Relaxed structures from a DFT study of gaseous Cu(vtms); name: (vinyltrimethylsilane)copper

They can include metastable forms and fragments. An ion may have rearranged or come apart. Learned potentials proposed many of the starting structures.

The neutral form of Cu(vtms) (5 C, 1 Cu, 12 H and 1 Si atoms, doublet), relaxed in ωB97X-D3(BJ):
19
pbc="F F F"
Cu -2.793 0.036 -0.669
C -1.503 -1.94 -0.333
C -1.035 -1.008 0.532
Si 0.315 0.247 0.14
C 1.852 -0.262 1.079
C 0.638 0.238 -1.7
C -0.249 1.933 0.715
H -1.119 -2.016 -1.358
H -2.242 -2.695 -0.039
H -1.438 -1.031 1.555
H 2.2 -1.259 0.764
H 1.663 -0.297 2.164
H 2.67 0.455 0.903
H 0.983 -0.748 -2.05
H 1.42 0.973 -1.95
H -0.269 0.508 -2.266
H -1.15 2.261 0.172
H -0.487 1.924 1.791
H 0.542 2.682 0.55

The cation of Cu(vtms) (5 C, 1 Cu, 12 H and 1 Si atoms, charge +1, singlet), relaxed in ωB97X-D3(BJ):
19
pbc="F F F"
Cu -1.333 0.045 -1.767
C -0.585 2.074 -1.328
C 0.347 1.094 -1.113
Si 0.262 -0.202 0.287
C 1.961 -0.71 0.805
C -0.827 0.434 1.647
C -0.586 -1.719 -0.544
H -1.365 2.295 -0.586
H -0.507 2.774 -2.168
H 1.16 1.016 -1.851
H 1.913 -1.529 1.541
H 2.562 -1.056 -0.051
H 2.49 0.134 1.275
H -0.907 -0.321 2.446
H -0.402 1.347 2.094
H -1.851 0.663 1.312
H 0.083 -2.237 -1.249
H -0.804 -2.422 0.276
H -1.611 -1.68 -1.025

The anion of Cu(vtms) (5 C, 1 Cu, 12 H and 1 Si atoms, charge -1, singlet), relaxed in ωB97X-D3(BJ):
19
pbc="F F F"
Cu -3.369 2.12 -1.615
C 1.857 0.785 -1.643
C 0.584 0.784 -1.225
Si -0.065 -0.172 0.244
C -1.383 -1.367 -0.331
C 1.358 -1.128 1.031
C -0.785 1.019 1.492
H 2.637 0.204 -1.134
H 2.186 1.367 -2.515
H -0.153 1.389 -1.775
H -1.812 -1.928 0.517
H -2.195 -0.796 -0.813
H -0.981 -2.087 -1.062
H 0.994 -1.699 1.901
H 1.804 -1.844 0.321
H 2.154 -0.451 1.381
H -1.599 1.59 1.013
H -1.205 0.482 2.359
H -0.026 1.731 1.854
